Relaxed surfaces of TaSe3 (P21/m)

Miller indices refer to the conventional cell with roughly a = 10.1 Å, b = 3.5 Å, c = 10.8 Å, beta = 108.2°. A slab's termination, or an adsorbate's site, needn't be the most stable one. Unless it was free, the lattice is the bulk crystal's, which may come from another functional.

A (10-1) slab with Cl added as an adsorbate (ClSe24Ta8), relaxed in RPBE with the first 16 atoms held:
33
Lattice="7.0201 0 0 0 12.2046 0 0 0 21.8603" pbc="T T F"
Se 0.878 1.445 6.141
Se 4.388 1.445 6.141
Se 0.878 4.038 6.589
Se 4.388 4.038 6.589
Se 0.878 6.593 7.326
Se 4.388 6.593 7.326
Ta 2.633 2.449 7.833
Ta 6.143 2.449 7.833
Se 2.633 11.936 8.257
Se 6.143 11.936 8.257
Se 0.878 9.275 8.365
Se 4.388 9.275 8.365
Ta 2.633 7.429 9.142
Ta 6.143 7.429 9.142
Se 2.633 4.645 9.552
Se 6.143 4.645 9.552
Se 0.877 1.992 9.813
Se 4.388 1.992 9.813
Ta 0.842 11.433 10.201
Ta 4.423 11.433 10.201
Se 6.143 9.571 10.979
Se 0.902 6.939 11.066
Se 4.363 6.939 11.066
Se 2.633 9.792 11.296
Ta 0.882 4.239 11.535
Ta 4.384 4.239 11.535
Se 6.143 0.077 12.033
Se 2.633 12.107 12.082
Se 2.633 2.663 12.699
Se 6.143 2.672 12.796
Se 6.143 5.226 13.241
Se 2.633 5.121 13.459
Cl 2.633 7.415 14.076

A (10-1) slab with Cl added as an adsorbate (ClSe24Ta8), relaxed in RPBE with the first 16 atoms held:
33
Lattice="7.0201 0 0 0 12.2046 0 0 0 21.8603" pbc="T T F"
Se 0.878 1.445 6.141
Se 4.388 1.445 6.141
Se 0.878 4.038 6.589
Se 4.388 4.038 6.589
Se 0.878 6.593 7.326
Se 4.388 6.593 7.326
Ta 2.633 2.449 7.833
Ta 6.143 2.449 7.833
Se 2.633 11.936 8.257
Se 6.143 11.936 8.257
Se 0.878 9.275 8.365
Se 4.388 9.275 8.365
Ta 2.633 7.429 9.142
Ta 6.143 7.429 9.142
Se 2.633 4.645 9.552
Se 6.143 4.645 9.552
Se 0.883 1.973 9.802
Se 4.382 1.973 9.802
Ta 0.897 11.401 10.21
Ta 4.368 11.401 10.21
Se 2.633 9.537 10.981
Se 0.868 6.89 11.105
Se 4.397 6.89 11.105
Se 6.143 9.627 11.083
Ta 0.869 4.162 11.523
Ta 4.396 4.162 11.523
Se 2.633 0.024 12.032
Se 6.143 0.034 12.038
Se 6.143 2.528 12.7
Se 2.633 2.608 12.812
Se 2.633 5.133 13.248
Se 6.143 5.393 13.174
Cl 6.143 4.635 15.389

A (10-1) slab with Se12 beyond the crystal's formula (Se36Ta8), relaxed in r2SCAN+rVV10:
44
Lattice="7.0201 0 0 0 12.2046 0 0 0 28.512" pbc="T T F"
Se 1.391 5.641 7.721
Se 4.895 2.189 8.011
Se 6.289 5.511 8.777
Se 2.78 2.483 9.043
Se 2.699 4.771 9.445
Se 6.235 3.317 9.545
Se 0.88 8.09 10.785
Se 4.384 8.091 10.78
Se 0.881 10.64 11.231
Se 4.389 10.652 11.239
Se 0.881 0.975 11.974
Se 4.396 0.974 11.984
Ta 6.142 9.063 12.444
Ta 2.633 9.069 12.451
Se 6.14 6.346 12.845
Se 2.634 6.354 12.854
Se 0.876 3.658 12.962
Se 4.385 3.656 12.965
Ta 2.633 1.836 13.742
Ta 6.146 1.835 13.749
Se 6.146 11.25 14.131
Se 2.63 11.251 14.131
Se 0.874 8.583 14.381
Se 4.39 8.581 14.381
Ta 0.874 5.792 14.763
Ta 4.387 5.791 14.77
Se 2.635 3.971 15.547
Se 6.144 3.969 15.55
Se 0.88 1.282 15.667
Se 4.386 1.274 15.658
Ta 0.878 10.769 16.068
Ta 4.387 10.763 16.061
Se 2.624 6.653 16.528
Se 6.139 6.653 16.538
Se 2.631 9.181 17.273
Se 6.139 9.192 17.281
Se 2.636 11.741 17.732
Se 6.14 11.742 17.727
Se 0.785 4.311 18.967
Se 4.321 2.857 19.067
Se 4.24 5.145 19.469
Se 0.731 2.116 19.735
Se 2.125 5.438 20.501
Se 5.629 1.986 20.791

A (10-1) slab with Se14 beyond the crystal's formula (Se38Ta8), relaxed in r2SCAN+rVV10:
46
Lattice="7.0201 0 0 0 12.2046 0 0 0 28.512" pbc="T T F"
Se 3.972 5.712 7.204
Se 1.476 2.118 7.914
Se 6.178 5.959 8.072
Se 6.277 2.24 8.782
Se 2.64 5.413 9.052
Se 2.805 3.084 9.519
Se 6.234 4.353 9.751
Se 0.875 8.101 10.775
Se 4.388 8.102 10.774
Se 4.389 10.643 11.228
Se 0.878 10.664 11.24
Se 0.885 0.98 11.986
Se 4.393 0.975 11.982
Ta 2.631 9.071 12.443
Ta 6.145 9.071 12.443
Se 2.628 6.351 12.839
Se 6.142 6.355 12.84
Se 0.882 3.649 12.975
Se 4.385 3.654 12.97
Ta 6.144 1.834 13.749
Ta 2.637 1.831 13.757
Se 2.635 11.249 14.137
Se 6.143 11.25 14.134
Se 0.877 8.582 14.378
Se 4.385 8.583 14.376
Ta 0.876 5.794 14.763
Ta 4.383 5.797 14.755
Se 2.636 3.973 15.542
Se 6.138 3.979 15.537
Se 0.878 1.273 15.672
Se 4.392 1.277 15.673
Ta 0.875 10.761 16.069
Ta 4.389 10.761 16.069
Se 6.135 6.648 16.526
Se 2.627 6.652 16.53
Se 2.631 9.189 17.284
Se 6.142 9.168 17.272
Se 2.632 11.73 17.738
Se 6.145 11.731 17.737
Se 0.786 3.275 18.761
Se 4.215 4.544 18.993
Se 4.38 2.214 19.46
Se 0.744 5.388 19.73
Se 0.843 1.669 20.44
Se 5.544 5.51 20.598
Se 3.048 1.915 21.308

A (10-1) slab with Se22 beyond the crystal's formula (Se46Ta8), relaxed in r2SCAN+rVV10:
54
Lattice="7.0201 0 0 0 12.2046 0 0 0 33.8323" pbc="T T F"
Se 4.708 8.826 9.01
Se 1.265 0.07 9.204
Se 2.709 9.027 10.238
Se 6.203 11.946 10.279
Se 6.688 6.097 10.551
Se 6.221 9.616 10.595
Se 2.687 11.307 10.775
Se 1.526 3.193 10.976
Se 1.746 5.412 11.519
Se 6.284 2.727 11.785
Se 5.553 4.901 12.217
Se 0.883 8.08 13.467
Se 4.391 8.065 13.473
Se 0.866 10.644 13.921
Se 4.387 10.647 13.899
Se 0.877 0.976 14.612
Se 4.384 0.98 14.597
Ta 2.634 9.065 15.115
Ta 6.139 9.059 15.125
Se 2.634 6.345 15.533
Se 6.146 6.352 15.545
Se 0.875 3.66 15.61
Se 4.39 3.66 15.61
Ta 2.629 1.836 16.381
Ta 6.145 1.837 16.382
Se 2.636 11.252 16.777
Se 6.138 11.252 16.781
Se 0.883 8.58 17.051
Se 4.384 8.58 17.055
Ta 0.875 5.791 17.451
Ta 4.391 5.792 17.451
Se 2.63 3.968 18.222
Se 6.145 3.968 18.222
Se 0.874 1.276 18.287
Se 4.386 1.282 18.299
Ta 0.881 10.773 18.707
Ta 4.386 10.768 18.717
Se 2.636 6.648 19.236
Se 6.143 6.651 19.22
Se 2.633 9.185 19.934
Se 6.154 9.189 19.911
Se 2.63 11.767 20.359
Se 6.138 11.752 20.365
Se 1.467 2.726 21.615
Se 0.736 4.9 22.048
Se 5.274 2.216 22.313
Se 5.494 4.435 22.857
Se 4.333 8.526 23.057
Se 0.799 10.217 23.237
Se 0.332 1.53 23.282
Se 0.817 7.887 23.553
Se 4.311 10.805 23.595
Se 5.755 7.558 24.629
Se 2.312 11.006 24.822

A (10-1) slab with S added as an adsorbate (SSe24Ta8), relaxed in RPBE with the first 16 atoms held:
33
Lattice="7.0201 0 0 0 12.2046 0 0 0 21.8603" pbc="T T F"
Se 0.878 1.445 6.141
Se 4.388 1.445 6.141
Se 0.878 4.038 6.589
Se 4.388 4.038 6.589
Se 0.878 6.593 7.326
Se 4.388 6.593 7.326
Ta 2.633 2.449 7.833
Ta 6.143 2.449 7.833
Se 2.633 11.936 8.257
Se 6.143 11.936 8.257
Se 0.878 9.275 8.365
Se 4.388 9.275 8.365
Ta 2.633 7.429 9.142
Ta 6.143 7.429 9.142
Se 2.633 4.645 9.552
Se 6.143 4.645 9.552
Se 0.88 1.98 9.805
Se 4.385 1.98 9.805
Ta 0.902 11.421 10.204
Ta 4.363 11.421 10.204
Se 2.633 9.561 10.98
Se 0.857 6.904 11.082
Se 4.408 6.904 11.082
Se 6.143 9.712 11.166
Ta 0.861 4.204 11.543
Ta 4.404 4.204 11.543
Se 2.633 0.054 12.036
Se 6.143 12.182 12.056
Se 6.143 2.534 12.661
Se 2.633 2.652 12.798
Se 2.633 5.198 13.234
Se 6.143 5.232 13.44
S 6.143 7.325 13.92

A (10-1) slab with S added as an adsorbate (SSe24Ta8), relaxed in RPBE with the first 16 atoms held:
33
Lattice="7.0201 0 0 0 12.2046 0 0 0 21.8603" pbc="T T F"
Se 0.878 1.445 6.141
Se 4.388 1.445 6.141
Se 0.878 4.038 6.589
Se 4.388 4.038 6.589
Se 0.878 6.593 7.326
Se 4.388 6.593 7.326
Ta 2.633 2.449 7.833
Ta 6.143 2.449 7.833
Se 2.633 11.936 8.257
Se 6.143 11.936 8.257
Se 0.878 9.275 8.365
Se 4.388 9.275 8.365
Ta 2.633 7.429 9.142
Ta 6.143 7.429 9.142
Se 2.633 4.645 9.552
Se 6.143 4.645 9.552
Se 0.878 1.952 9.808
Se 4.387 1.965 9.809
Ta 0.878 11.384 10.206
Ta 4.388 11.384 10.21
Se 2.625 9.541 10.953
Se 6.15 9.543 10.951
Se 0.876 6.786 11.12
Se 4.387 6.879 11.109
Ta 4.387 4.146 11.523
Ta 0.878 4.102 11.556
Se 2.628 12.177 12.036
Se 6.146 12.179 12.036
Se 2.65 2.552 12.787
Se 6.125 2.551 12.787
S 0.875 7.861 13.018
Se 2.626 5.09 13.265
Se 6.149 5.085 13.267

A (10-1) slab with S added as an adsorbate (SSe24Ta8), relaxed in RPBE with the first 16 atoms held:
33
Lattice="7.0201 0 0 0 12.2046 0 0 0 21.8603" pbc="T T F"
Se 0.878 1.445 6.141
Se 4.388 1.445 6.141
Se 0.878 4.038 6.589
Se 4.388 4.038 6.589
Se 0.878 6.593 7.326
Se 4.388 6.593 7.326
Ta 2.633 2.449 7.833
Ta 6.143 2.449 7.833
Se 2.633 11.936 8.257
Se 6.143 11.936 8.257
Se 0.878 9.275 8.365
Se 4.388 9.275 8.365
Ta 2.633 7.429 9.142
Ta 6.143 7.429 9.142
Se 2.633 4.645 9.552
Se 6.143 4.645 9.552
Se 0.884 1.968 9.796
Se 4.382 1.968 9.797
Ta 0.894 11.4 10.211
Ta 4.371 11.4 10.212
Se 2.633 9.535 10.983
Se 0.872 6.877 11.105
Se 4.395 6.877 11.106
Se 6.143 9.616 11.077
Ta 0.889 4.158 11.514
Ta 4.378 4.158 11.516
Se 2.633 0.02 12.029
Se 6.144 0.045 12.044
Se 6.144 2.549 12.649
Se 2.633 2.589 12.791
Se 2.633 5.122 13.254
Se 6.142 5.423 13.359
S 6.135 4.765 15.384
